Relaxed structures from a DFT study of interstitial C at the Si core of the basal 90° Shockley partial in SiC (P63mc)

They can include metastable forms and reference structures, such as a clean host or a free molecule. Learned potentials proposed many of the starting structures, and made any amorphous part.

The defect in the dipole's cell (C449Si448, charge -1, net moment 1 μB), relaxed in r2SCAN:
897
Lattice="19.5527 -20.1928 -1.5565 17.7566 20.1928 1.5522 0 0 12.3107" pbc="T T T"
Si 8.977 -2.386 -0.184
C 8.893 -5.503 -0.065
C 17.564 -17.97 -0.017
Si 19.358 -17.346 -0.01
C 19.448 -15.452 -0.012
Si 15.93 -14.803 -0.015
Si 21.237 -14.825 -0.012
C 15.967 -12.91 -0.014
C 21.282 -12.921 -0.013
Si 14.202 -12.281 -0.019
Si 19.51 -12.289 -0.013
Si 24.853 -12.308 -0.019
C 14.205 -10.405 -0.018
C 19.522 -10.396 -0.012
C 24.868 -10.398 -0.013
Si 12.43 -9.792 -0.022
Si 17.744 -9.767 -0.013
Si 23.088 -9.751 -0.01
Si 28.435 -9.763 -0.017
C 12.415 -7.917 -0.023
C 17.725 -7.874 -0.01
C 23.084 -7.84 -0.005
C 28.448 -7.839 -0.014
Si 8.886 -7.352 -0.04
Si 14.175 -7.284 -0.014
Si 19.496 -7.239 -0.006
Si 24.87 -7.189 -0.006
Si 30.245 -7.223 -0.01
C 14.135 -5.406 -0.007
C 19.443 -5.349 0
C 24.851 -5.281 0
C 30.281 -5.327 -0.005
Si 10.648 -4.887 -0.019
Si 5.412 -4.811 -0.022
Si 15.881 -4.748 -0.001
Si 21.211 -4.701 0.002
Si 32.092 -4.707 -0.006
Si 26.654 -4.605 0.003
C 10.656 -3.056 -0.006
C 5.494 -2.925 -0.018
C 15.779 -2.857 0.011
C 21.088 -2.809 0.009
C 32.192 -2.807 -0.004
C 26.633 -2.682 0.011
Si 13.994 -2.255 0.01
Si 3.793 -2.237 0.012
Si 19.27 -2.195 0.011
Si 30.402 -2.153 -0.022
Si 24.706 -2.084 0.016
C 13.787 -0.367 0.035
C 19.035 -0.311 0.023
C 35.991 -0.306 0.006
Si 17.235 0.31 0.026
Si 22.505 0.36 0.03
C 4.057 -0.345 0.074
C 24.276 -0.226 0.053
Si 5.933 0.244 0.125
Si 11.993 0.227 0.076
Si 27.123 0.6 0.325
Si 9.407 0.204 1.204
C 8.075 -3.026 1.363
C 8.966 2.094 1.415
C 20.228 -17.981 1.531
Si 22.035 -17.362 1.536
C 22.116 -15.466 1.529
C 16.801 -15.436 1.523
Si 23.917 -14.85 1.522
Si 18.579 -14.811 1.525
C 13.323 -12.888 1.521
C 18.622 -12.914 1.526
C 23.953 -12.939 1.522
Si 16.855 -12.283 1.523
Si 22.178 -12.294 1.525
C 11.55 -10.408 1.517
C 16.861 -10.399 1.524
C 22.193 -10.393 1.528
C 27.541 -10.412 1.522
Si 9.774 -9.805 1.512
Si 15.086 -9.778 1.522
Si 20.411 -9.76 1.529
Si 25.763 -9.753 1.526
C 9.768 -7.94 1.505
C 15.067 -7.894 1.524
C 20.397 -7.86 1.532
C 25.767 -7.833 1.532
Si 11.533 -7.325 1.522
Si 16.829 -7.257 1.53
Si 22.175 -7.219 1.534
Si 27.557 -7.191 1.529
C 6.26 -5.453 1.514
C 11.513 -5.464 1.529
C 16.779 -5.371 1.537
C 22.129 -5.325 1.539
C 27.569 -5.282 1.533
Si 8.033 -4.876 1.456
Si 13.247 -4.788 1.532
Si 18.535 -4.724 1.541
Si 23.908 -4.665 1.534
Si 29.394 -4.67 1.535
C 2.892 -2.87 1.542
C 13.171 -2.897 1.547
C 23.793 -2.774 1.534
C 29.466 -2.773 1.54
Si 6.376 -2.357 1.527
Si 11.4 -2.312 1.529
Si 21.953 -2.166 1.546
Si 33.115 -2.182 1.538
Si 27.667 -2.113 1.519
C 33.318 -0.286 1.534
Si 35.135 0.331 1.54
Si 29.901 0.387 1.536
C 30.071 2.277 1.528
C 24.888 2.432 1.55
Si 5.179 2.797 1.545
Si 10.752 2.756 1.519
Si 31.841 2.883 1.531
Si 26.631 3.053 1.532
C 5.246 4.697 1.536
C 10.686 4.657 1.533
C 16.066 4.711 1.547
C 21.389 4.757 1.545
C 31.913 4.772 1.533
C 26.65 4.891 1.531
Si 7.054 5.308 1.51
Si 12.468 5.313 1.542
Si 17.836 5.355 1.546
Si 23.139 5.418 1.54
Si 28.423 5.457 1.527
C 7.077 7.228 1.527
C 12.444 7.222 1.543
C 17.797 7.251 1.543
C 23.114 7.296 1.536
C 28.426 7.324 1.53
Si 10.655 7.851 1.539
Si 16.013 7.868 1.544
Si 21.339 7.893 1.54
Si 26.649 7.918 1.526
C 10.66 9.766 1.543
C 16.008 9.762 1.545
C 21.328 9.771 1.539
C 26.645 9.78 1.525
Si 14.231 10.398 1.545
Si 19.558 10.398 1.542
Si 24.868 10.386 1.532
C 14.256 12.303 1.549
C 19.574 12.288 1.544
C 24.868 12.254 1.531
Si 16.042 12.928 1.548
Si 21.349 12.901 1.54
C 21.393 14.783 1.542
C 18.418 -2.831 1.551
Si 16.616 -2.216 1.554
C 11.156 -0.422 1.596
C 1.345 -0.318 1.552
C 16.392 -0.331 1.576
C 21.67 -0.287 1.561
C 28.17 -0.257 1.573
Si 3.151 0.302 1.568
Si 14.572 0.283 1.593
Si 19.886 0.33 1.558
Si 25.099 0.579 1.586
C 3.35 2.194 1.551
C 14.38 2.176 1.557
C 19.715 2.224 1.553
Si 16.153 2.82 1.554
Si 21.46 2.87 1.55
C 16.1 14.822 1.552
Si 17.894 15.449 1.551
C 18.006 17.346 1.558
Si 16.253 17.991 1.557
C 6.747 -0.522 1.76
C 8.279 -0.527 2.474
Si 8.811 -2.357 2.907
Si 27.2 0.572 2.896
Si 8.886 -7.338 3.041
C 8.882 -5.478 3.018
Si 10.622 -4.832 3.049
Si 26.628 -4.625 3.049
C 26.57 -2.7 3.013
Si 7.939 2.719 2.974
C 7.952 4.64 3.028
C 17.576 -17.966 3.063
Si 19.363 -17.342 3.068
C 19.45 -15.448 3.066
Si 15.949 -14.783 3.063
Si 21.238 -14.822 3.066
C 15.977 -12.897 3.063
C 21.282 -12.92 3.065
Si 14.208 -12.278 3.06
Si 19.51 -12.288 3.065
Si 24.854 -12.31 3.059
C 14.208 -10.404 3.061
C 19.522 -10.395 3.067
C 24.868 -10.4 3.065
Si 12.433 -9.795 3.057
Si 17.744 -9.767 3.066
Si 23.087 -9.754 3.068
Si 28.436 -9.763 3.064
C 12.421 -7.926 3.056
C 17.725 -7.874 3.069
C 23.081 -7.844 3.072
C 28.448 -7.839 3.071
Si 14.177 -7.285 3.062
Si 19.496 -7.239 3.072
Si 24.864 -7.195 3.071
Si 30.241 -7.212 3.077
C 14.138 -5.407 3.067
C 19.444 -5.349 3.079
C 24.836 -5.287 3.074
C 30.271 -5.297 3.089
Si 5.412 -4.816 3.064
Si 15.88 -4.747 3.076
Si 21.212 -4.701 3.081
Si 32.089 -4.696 3.078
C 5.499 -2.938 3.073
C 10.578 -2.937 3.059
C 15.774 -2.854 3.088
C 21.095 -2.808 3.091
C 32.175 -2.794 3.086
Si 3.787 -2.247 3.081
Si 13.984 -2.249 3.092
Si 19.277 -2.196 3.092
Si 24.657 -2.111 3.059
Si 30.389 -2.111 3.091
C 13.698 -0.367 3.148
C 3.972 -0.349 3.112
C 19.059 -0.311 3.104
C 24.278 -0.253 3.093
C 36.008 -0.305 3.075
C 30.683 -0.222 3.113
Si 5.765 0.241 3.148
Si 0.504 0.32 3.093
Si 17.254 0.311 3.104
Si 22.512 0.354 3.094
Si 32.502 0.363 3.09
C 6.066 2.131 3.069
C 11.661 2.118 3.09
C 17.068 2.204 3.092
C 22.338 2.251 3.093
C 32.699 2.252 3.07
C 27.508 2.398 3.051
Si 13.452 2.78 3.095
Si 18.824 2.843 3.091
Si 24.052 2.949 3.098
Si 34.476 2.864 3.074
Si 29.268 2.961 3.063
C 13.375 4.678 3.084
C 18.738 4.731 3.085
C 24.017 4.822 3.091
C 29.291 4.832 3.064
Si 9.757 5.277 3.067
Si 15.156 5.333 3.086
Si 20.497 5.376 3.083
Si 31.061 5.426 3.072
Si 25.768 5.469 3.07
C 9.757 7.204 3.077
C 15.122 7.236 3.084
C 20.461 7.266 3.079
C 25.763 7.331 3.069
Si 7.978 7.862 3.07
Si 13.334 7.856 3.083
Si 18.682 7.879 3.081
Si 23.988 7.914 3.074
Si 29.31 7.921 3.068
C 13.335 9.76 3.084
C 18.673 9.766 3.081
C 23.982 9.78 3.073
Si 11.557 10.411 3.085
Si 16.899 10.398 3.083
Si 22.21 10.396 3.077
C 11.577 12.327 3.091
C 16.922 12.295 3.085
C 22.218 12.275 3.078
Si 13.371 12.944 3.089
Si 18.702 12.919 3.084
Si 23.992 12.871 3.07
C 13.421 14.843 3.094
C 18.758 14.808 3.087
Si 20.542 15.429 3.084
Si 15.226 15.464 3.092
C 15.333 17.364 3.097
Si 18.914 17.979 3.096
Si 11.821 0.218 3.192
Si 8.34 0.213 4.296
C 8.06 -3.006 4.497
C 26.868 -0.249 4.513
C 8.794 2.081 4.505
C 20.226 -17.979 4.609
Si 22.033 -17.359 4.612
C 22.116 -15.464 4.605
C 16.806 -15.434 4.603
Si 18.582 -14.809 4.606
Si 23.916 -14.848 4.598
C 13.325 -12.882 4.599
C 18.623 -12.913 4.605
C 23.952 -12.938 4.598
Si 16.856 -12.283 4.604
Si 22.178 -12.294 4.604
C 11.55 -10.409 4.595
C 16.861 -10.398 4.605
C 22.193 -10.394 4.607
C 27.54 -10.412 4.6
Si 9.775 -9.806 4.589
Si 15.086 -9.777 4.602
Si 20.411 -9.759 4.607
Si 25.763 -9.751 4.604
C 9.769 -7.942 4.579
C 15.066 -7.892 4.603
C 20.398 -7.859 4.611
C 25.766 -7.83 4.61
Si 11.532 -7.323 4.586
Si 16.829 -7.257 4.608
Si 22.177 -7.218 4.612
Si 27.551 -7.179 4.606
C 6.26 -5.459 4.596
C 11.512 -5.458 4.582
C 16.778 -5.372 4.614
C 22.134 -5.322 4.618
C 27.544 -5.249 4.607
Si 8.024 -4.867 4.555
Si 13.253 -4.799 4.606
Si 18.534 -4.725 4.619
Si 23.915 -4.662 4.621
Si 29.348 -4.607 4.613
C 2.895 -2.864 4.622
C 13.185 -2.919 4.619
C 18.418 -2.833 4.627
C 23.821 -2.758 4.634
C 29.349 -2.632 4.617
Si 11.419 -2.365 4.629
Si 6.379 -2.298 4.61
Si 16.618 -2.218 4.627
Si 21.965 -2.167 4.632
Si 33.138 -2.179 4.612
Si 27.385 -2.072 4.583
C 1.359 -0.317 4.644
C 16.404 -0.332 4.637
C 33.382 -0.287 4.603
Si 14.596 0.285 4.648
Si 19.905 0.33 4.646
Si 35.167 0.334 4.612
Si 25.113 0.396 4.636
C 3.364 2.189 4.636
C 14.396 2.178 4.629
C 19.717 2.222 4.633
C 24.951 2.298 4.615
C 30.15 2.401 4.603
Si 10.682 2.683 4.602
Si 5.198 2.783 4.629
Si 16.16 2.823 4.629
Si 21.461 2.866 4.629
Si 31.896 2.937 4.609
Si 26.657 3.003 4.586
C 10.653 4.617 4.613
C 5.253 4.687 4.617
C 16.069 4.713 4.624
C 21.388 4.755 4.623
C 31.942 4.811 4.612
C 26.652 4.859 4.597
Si 7.061 5.294 4.589
Si 12.451 5.293 4.619
Si 17.838 5.357 4.623
Si 23.134 5.424 4.62
Si 28.421 5.455 4.603
C 7.079 7.221 4.605
C 12.435 7.211 4.62
C 17.798 7.252 4.621
C 23.11 7.3 4.615
C 28.423 7.324 4.607
Si 10.652 7.851 4.617
Si 16.014 7.868 4.621
Si 21.336 7.895 4.618
Si 26.649 7.924 4.605
C 10.659 9.765 4.621
C 16.009 9.762 4.622
C 21.327 9.772 4.617
C 26.645 9.784 4.604
Si 14.232 10.4 4.622
Si 19.557 10.398 4.62
Si 24.869 10.391 4.61
C 14.258 12.304 4.625
C 19.573 12.288 4.622
C 24.869 12.261 4.608
Si 16.044 12.928 4.624
Si 21.348 12.901 4.619
C 16.103 14.821 4.627
C 21.392 14.781 4.621
Si 17.896 15.45 4.627
C 18.011 17.348 4.634
Si 16.26 17.992 4.633
C 6.594 -0.402 4.69
C 21.717 -0.286 4.657
Si 3.177 0.298 4.669
Si 29.988 0.544 4.704
C 11.026 -0.535 4.84
C 9.484 -0.555 5.516
Si 27.903 0.58 5.756
Si 8.977 -2.386 5.972
C 17.576 -17.969 6.147
C 19.451 -15.45 6.146
Si 15.934 -14.8 6.14
Si 21.239 -14.824 6.146
C 15.969 -12.908 6.141
C 21.282 -12.921 6.144
Si 14.204 -12.279 6.14
Si 19.511 -12.288 6.145
Si 24.853 -12.308 6.137
C 14.206 -10.404 6.14
C 19.522 -10.396 6.146
C 24.867 -10.397 6.143
Si 12.43 -9.792 6.135
Si 17.744 -9.767 6.145
Si 23.087 -9.752 6.146
Si 28.435 -9.76 6.139
C 12.415 -7.917 6.133
C 17.725 -7.874 6.147
C 28.447 -7.832 6.144
Si 8.886 -7.352 6.116
Si 14.175 -7.284 6.143
Si 30.241 -7.209 6.139
C 8.893 -5.502 6.091
C 14.135 -5.407 6.149
C 30.273 -5.295 6.136
Si 10.648 -4.887 6.136
Si 5.412 -4.811 6.133
Si 32.096 -4.702 6.145
C 10.656 -3.056 6.149
C 5.494 -2.924 6.137
C 32.196 -2.808 6.141
Si 30.424 -2.111 6.146
C 11.687 2.119 6.146
C 32.715 2.253 6.149
C 27.528 2.388 6.09
Si 7.95 2.722 6.093
Si 29.279 3 6.134
C 7.956 4.644 6.127
C 24.025 4.806 6.145
C 29.298 4.855 6.147
Si 9.757 5.281 6.147
Si 31.068 5.435 6.149
Si 25.774 5.46 6.136
C 25.764 7.325 6.142
Si 7.977 7.863 6.148
Si 23.99 7.913 6.149
Si 29.309 7.919 6.148
C 23.983 9.779 6.149
Si 23.993 12.868 6.15
Si 19.365 -17.344 6.15
C 23.081 -7.843 6.15
Si 19.496 -7.239 6.151
Si 24.865 -7.193 6.151
C 19.443 -5.35 6.156
C 24.84 -5.285 6.159
Si 15.881 -4.749 6.155
Si 21.211 -4.702 6.159
Si 26.632 -4.616 6.161
C 15.778 -2.858 6.166
C 21.091 -2.81 6.166
C 26.58 -2.693 6.169
Si 13.993 -2.255 6.165
Si 3.793 -2.237 6.167
Si 19.273 -2.198 6.167
Si 24.694 -2.11 6.194
C 13.785 -0.368 6.19
C 4.055 -0.345 6.229
C 19.046 -0.314 6.176
C 36.007 -0.305 6.158
C 24.415 -0.227 6.246
C 30.847 -0.248 6.154
Si 11.992 0.227 6.231
Si 0.495 0.322 6.172
Si 17.239 0.31 6.18
Si 22.567 0.363 6.199
Si 32.583 0.355 6.154
C 6.096 2.14 6.185
C 17.064 2.203 6.171
C 22.351 2.251 6.165
Si 13.464 2.792 6.159
Si 18.821 2.842 6.169
Si 24.071 2.927 6.151
Si 34.485 2.868 6.157
C 13.38 4.685 6.159
C 18.736 4.731 6.163
Si 15.159 5.336 6.16
Si 20.496 5.376 6.16
C 9.758 7.207 6.154
C 15.123 7.238 6.16
C 20.459 7.266 6.157
Si 13.334 7.856 6.158
Si 18.681 7.879 6.159
C 13.336 9.76 6.159
C 18.673 9.766 6.159
Si 11.557 10.41 6.16
Si 16.9 10.398 6.161
Si 22.211 10.395 6.154
C 11.58 12.325 6.164
C 16.923 12.295 6.163
C 22.219 12.274 6.156
Si 13.374 12.943 6.163
Si 18.702 12.919 6.162
C 13.427 14.84 6.165
C 18.759 14.809 6.165
Si 20.543 15.431 6.163
Si 15.231 15.462 6.167
C 15.346 17.359 6.17
Si 18.917 17.98 6.176
Si 5.931 0.244 6.28
C 28.217 -0.235 7.37
Si 9.406 0.204 7.36
C 8.074 -3.027 7.519
Si 8.033 -4.876 7.611
Si 27.685 -2.067 7.627
Si 29.968 0.376 7.649
C 8.966 2.094 7.571
Si 26.653 3.004 7.639
C 20.229 -17.982 7.692
Si 22.036 -17.363 7.694
C 22.116 -15.466 7.686
C 16.795 -15.442 7.68
Si 23.917 -14.85 7.679
Si 18.575 -14.814 7.683
C 13.32 -12.896 7.675
C 18.619 -12.916 7.682
C 23.953 -12.939 7.678
Si 16.852 -12.288 7.681
Si 22.178 -12.293 7.682
C 11.55 -10.412 7.674
C 16.86 -10.402 7.682
C 22.193 -10.392 7.685
C 27.541 -10.411 7.677
Si 9.774 -9.807 7.668
Si 15.086 -9.779 7.68
Si 20.412 -9.76 7.685
Si 25.763 -9.75 7.682
C 9.768 -7.941 7.661
C 15.067 -7.895 7.68
C 20.398 -7.859 7.689
C 25.768 -7.829 7.688
Si 11.533 -7.326 7.678
Si 16.829 -7.257 7.686
Si 22.176 -7.218 7.691
Si 27.555 -7.179 7.688
C 6.26 -5.454 7.67
C 11.513 -5.464 7.684
C 16.778 -5.372 7.693
C 22.131 -5.324 7.697
C 27.566 -5.258 7.689
Si 13.246 -4.788 7.687
Si 18.535 -4.725 7.697
Si 23.909 -4.661 7.7
Si 29.396 -4.66 7.691
C 2.893 -2.87 7.698
C 13.171 -2.897 7.702
C 18.418 -2.832 7.706
C 23.796 -2.767 7.71
C 29.472 -2.766 7.687
Si 6.375 -2.357 7.682
Si 11.399 -2.312 7.684
Si 16.616 -2.217 7.708
Si 21.955 -2.169 7.708
Si 33.134 -2.184 7.691
C 1.345 -0.317 7.71
C 16.391 -0.332 7.727
C 21.694 -0.288 7.711
C 33.385 -0.29 7.706
Si 3.151 0.303 7.725
Si 14.571 0.283 7.747
Si 19.897 0.33 7.708
Si 35.17 0.33 7.706
C 3.35 2.194 7.708
C 14.38 2.176 7.711
C 19.72 2.223 7.704
C 30.082 2.283 7.664
C 24.916 2.377 7.7
Si 5.179 2.797 7.701
Si 10.751 2.756 7.674
Si 16.152 2.82 7.708
Si 21.464 2.869 7.703
Si 31.852 2.886 7.682
C 5.246 4.697 7.692
C 10.686 4.657 7.689
C 16.065 4.711 7.702
C 21.39 4.756 7.696
C 31.918 4.776 7.686
C 26.657 4.859 7.661
Si 7.054 5.308 7.665
Si 12.468 5.313 7.698
Si 17.836 5.355 7.701
Si 23.141 5.413 7.688
Si 28.421 5.458 7.683
C 7.076 7.229 7.683
C 12.443 7.223 7.698
C 17.797 7.251 7.698
C 23.115 7.292 7.687
C 28.424 7.324 7.686
Si 10.654 7.851 7.694
Si 16.013 7.868 7.699
Si 21.339 7.891 7.693
Si 26.649 7.918 7.684
C 10.659 9.767 7.697
C 16.009 9.762 7.699
C 21.329 9.77 7.694
C 26.645 9.78 7.682
Si 14.231 10.398 7.699
Si 19.558 10.398 7.697
Si 24.869 10.387 7.688
C 14.257 12.303 7.701
C 19.574 12.288 7.699
C 24.869 12.255 7.686
Si 16.044 12.926 7.702
Si 21.349 12.901 7.696
C 16.104 14.819 7.705
C 21.393 14.783 7.698
Si 17.896 15.449 7.705
C 18.012 17.345 7.712
Si 16.261 17.991 7.711
C 11.156 -0.422 7.751
C 6.746 -0.522 7.916
Si 25.134 0.522 7.857
C 8.278 -0.527 8.63
Si 27.35 0.539 8.783
Si 8.811 -2.357 9.062
Si 7.94 2.719 9.129
C 17.561 -17.972 9.22
Si 19.355 -17.346 9.225
C 19.445 -15.452 9.222
Si 15.927 -14.804 9.217
Si 21.235 -14.824 9.222
C 15.967 -12.912 9.218
C 21.28 -12.921 9.221
Si 14.202 -12.286 9.215
Si 19.508 -12.29 9.221
Si 24.855 -12.31 9.214
C 14.206 -10.41 9.216
C 19.522 -10.397 9.223
C 24.869 -10.398 9.22
Si 12.433 -9.798 9.212
Si 17.743 -9.769 9.222
Si 23.089 -9.75 9.223
Si 28.435 -9.761 9.218
C 12.421 -7.928 9.211
C 17.725 -7.875 9.225
C 23.086 -7.838 9.228
C 28.449 -7.837 9.223
Si 8.886 -7.34 9.196
Si 14.177 -7.286 9.218
Si 19.496 -7.239 9.228
Si 24.872 -7.184 9.228
Si 30.245 -7.22 9.225
C 8.882 -5.479 9.174
C 14.137 -5.408 9.222
C 19.444 -5.349 9.235
C 24.852 -5.27 9.232
C 30.282 -5.32 9.23
Si 5.412 -4.817 9.219
Si 10.622 -4.832 9.205
Si 15.879 -4.747 9.231
Si 21.212 -4.7 9.238
Si 32.096 -4.707 9.228
Si 26.648 -4.576 9.218
C 5.499 -2.939 9.229
C 10.578 -2.937 9.214
C 15.773 -2.854 9.243
C 21.093 -2.808 9.247
C 32.196 -2.81 9.228
C 26.607 -2.615 9.174
Si 3.787 -2.247 9.238
Si 13.983 -2.249 9.247
Si 19.274 -2.195 9.245
Si 24.684 -2.089 9.24
Si 30.407 -2.149 9.246
C 19.052 -0.311 9.248
C 30.717 -0.26 9.218
C 36.015 -0.307 9.247
Si 32.509 0.346 9.229
C 6.066 2.131 9.225
C 11.661 2.118 9.245
C 17.067 2.204 9.245
C 32.682 2.24 9.227
C 22.335 2.256 9.244
C 27.487 2.376 9.156
Si 13.452 2.78 9.25
Si 18.823 2.843 9.243
Si 24.053 2.949 9.244
Si 29.24 2.94 9.201
Si 34.464 2.859 9.233
C 7.952 4.641 9.183
C 13.375 4.679 9.239
C 18.737 4.732 9.238
C 24.019 4.818 9.231
C 29.286 4.816 9.215
Si 9.757 5.278 9.223
Si 15.156 5.333 9.241
Si 20.497 5.377 9.235
Si 25.78 5.438 9.218
Si 31.053 5.415 9.224
C 9.757 7.205 9.232
C 15.122 7.236 9.239
C 20.461 7.266 9.233
C 25.768 7.31 9.221
Si 7.978 7.863 9.225
Si 13.334 7.857 9.239
Si 18.682 7.879 9.236
Si 23.993 7.905 9.226
Si 29.308 7.914 9.227
C 13.335 9.761 9.239
C 18.673 9.766 9.236
C 23.985 9.773 9.227
Si 11.556 10.412 9.235
Si 16.9 10.398 9.238
Si 22.212 10.393 9.232
C 11.577 12.329 9.236
C 16.922 12.295 9.24
C 22.219 12.273 9.233
Si 13.373 12.943 9.24
Si 18.702 12.918 9.239
Si 23.993 12.87 9.226
C 13.425 14.839 9.242
C 18.758 14.807 9.243
Si 20.542 15.428 9.24
Si 15.23 15.461 9.244
C 15.345 17.358 9.247
C 13.698 -0.367 9.302
C 3.972 -0.349 9.269
C 24.25 -0.238 9.291
Si 5.765 0.241 9.304
Si 11.821 0.218 9.347
Si 0.507 0.319 9.257
Si 17.25 0.311 9.253
Si 22.493 0.361 9.265
Si 18.915 17.978 9.252
C 28.094 -0.21 10.284
Si 8.341 0.213 10.451
C 11.55 -10.413 10.749
Si 9.775 -9.809 10.742
C 9.769 -7.944 10.733
Si 11.532 -7.324 10.741
C 11.511 -5.458 10.737
Si 8.024 -4.867 10.71
C 8.06 -3.006 10.652
Si 27.536 -1.969 10.72
Si 29.813 0.416 10.704
C 8.794 2.081 10.66
Si 26.648 2.934 10.741
Si 7.061 5.294 10.745
C 20.222 -17.981 10.763
Si 22.03 -17.36 10.767
C 22.114 -15.465 10.759
C 16.792 -15.444 10.757
Si 18.573 -14.815 10.76
Si 23.915 -14.849 10.753
C 13.32 -12.897 10.754
C 18.618 -12.917 10.76
C 23.952 -12.938 10.753
Si 16.85 -12.289 10.758
Si 22.177 -12.293 10.758
C 16.859 -10.403 10.759
C 22.194 -10.392 10.761
C 27.541 -10.413 10.754
Si 15.085 -9.779 10.756
Si 20.412 -9.759 10.762
Si 25.764 -9.75 10.759
C 15.066 -7.894 10.758
C 20.4 -7.858 10.766
C 25.769 -7.829 10.764
Si 16.829 -7.257 10.763
Si 22.179 -7.215 10.768
Si 27.553 -7.174 10.76
C 6.261 -5.46 10.751
C 16.777 -5.371 10.769
C 22.138 -5.319 10.774
C 27.559 -5.249 10.761
Si 13.253 -4.799 10.761
Si 18.534 -4.724 10.774
Si 23.922 -4.654 10.777
Si 29.383 -4.645 10.771
C 2.894 -2.865 10.779
C 13.186 -2.919 10.774
C 18.416 -2.832 10.781
C 23.824 -2.757 10.786
C 29.434 -2.758 10.775
Si 11.419 -2.365 10.785
Si 6.379 -2.298 10.765
Si 16.617 -2.217 10.782
Si 21.962 -2.161 10.787
Si 33.129 -2.188 10.768
C 6.595 -0.402 10.845
C 1.36 -0.318 10.805
C 16.404 -0.331 10.79
C 21.666 -0.285 10.801
C 33.345 -0.294 10.77
Si 3.178 0.298 10.827
Si 14.596 0.285 10.803
Si 19.881 0.33 10.795
Si 35.144 0.329 10.776
Si 25.065 0.451 10.811
C 3.365 2.188 10.792
C 14.395 2.179 10.784
C 19.711 2.224 10.784
C 24.903 2.337 10.776
C 30.054 2.296 10.751
Si 10.682 2.683 10.758
Si 5.199 2.782 10.785
Si 16.16 2.823 10.783
Si 21.454 2.871 10.782
Si 31.828 2.884 10.761
C 10.653 4.617 10.768
C 5.253 4.687 10.772
C 16.07 4.713 10.779
C 21.387 4.758 10.775
C 26.657 4.817 10.753
C 31.911 4.772 10.764
Si 12.451 5.293 10.775
Si 17.839 5.356 10.778
Si 23.135 5.425 10.767
Si 28.417 5.43 10.759
C 7.079 7.221 10.76
C 12.436 7.212 10.775
C 17.799 7.252 10.776
C 23.111 7.299 10.765
C 28.423 7.307 10.763
Si 10.652 7.852 10.771
Si 16.014 7.868 10.776
Si 21.337 7.894 10.771
Si 26.651 7.913 10.758
C 10.66 9.767 10.774
C 16.009 9.762 10.777
C 21.327 9.771 10.771
C 26.645 9.776 10.758
Si 14.232 10.399 10.777
Si 19.557 10.398 10.775
Si 24.87 10.386 10.764
C 14.257 12.304 10.779
C 19.573 12.288 10.777
C 24.87 12.257 10.763
Si 16.044 12.927 10.78
Si 21.348 12.899 10.774
C 16.103 14.82 10.783
C 21.392 14.78 10.777
Si 17.896 15.449 10.783
C 18.012 17.346 10.791
Si 16.261 17.99 10.79
C 11.027 -0.535 10.995
C 26.756 -0.162 11.069
C 9.485 -0.555 11.671
Si 7.951 2.723 12.248
C 30.658 -0.255 12.271
Si 0.487 0.32 12.329
Si 32.474 0.348 12.29
C 6.097 2.14 12.341
C 11.688 2.119 12.301
C 17.062 2.204 12.327
C 32.673 2.239 12.3
C 22.331 2.257 12.321
C 27.486 2.395 12.327
Si 13.465 2.792 12.314
Si 18.82 2.843 12.324
Si 29.241 2.938 12.302
Si 34.458 2.857 12.307
Si 24.043 2.958 12.306
C 7.956 4.644 12.283
C 13.381 4.685 12.315
C 18.736 4.732 12.318
C 24.015 4.827 12.302
C 29.286 4.814 12.303
Si 9.758 5.281 12.302
Si 15.16 5.336 12.316
Si 20.497 5.377 12.315
Si 25.775 5.45 12.288
Si 31.052 5.413 12.303
C 9.758 7.207 12.309
C 15.124 7.237 12.315
C 20.461 7.267 12.312
C 25.766 7.318 12.294
Si 7.978 7.863 12.302
Si 13.335 7.855 12.313
Si 18.682 7.879 12.315
Si 23.991 7.908 12.304
Si 29.308 7.914 12.3
C 13.337 9.758 12.315
C 18.672 9.766 12.314
C 23.984 9.776 12.304
Si 11.558 10.407 12.315
Si 16.899 10.398 12.316
Si 22.211 10.393 12.31
C 11.581 12.319 12.318
C 16.921 12.296 12.319
C 22.219 12.273 12.311
Si 13.373 12.941 12.319
Si 18.701 12.919 12.317
Si 23.994 12.867 12.304
C 13.426 14.837 12.323
C 18.757 14.809 12.321
Si 20.542 15.431 12.319
Si 15.229 15.461 12.323
C 15.342 17.359 12.327
Si 18.915 17.979 12.334
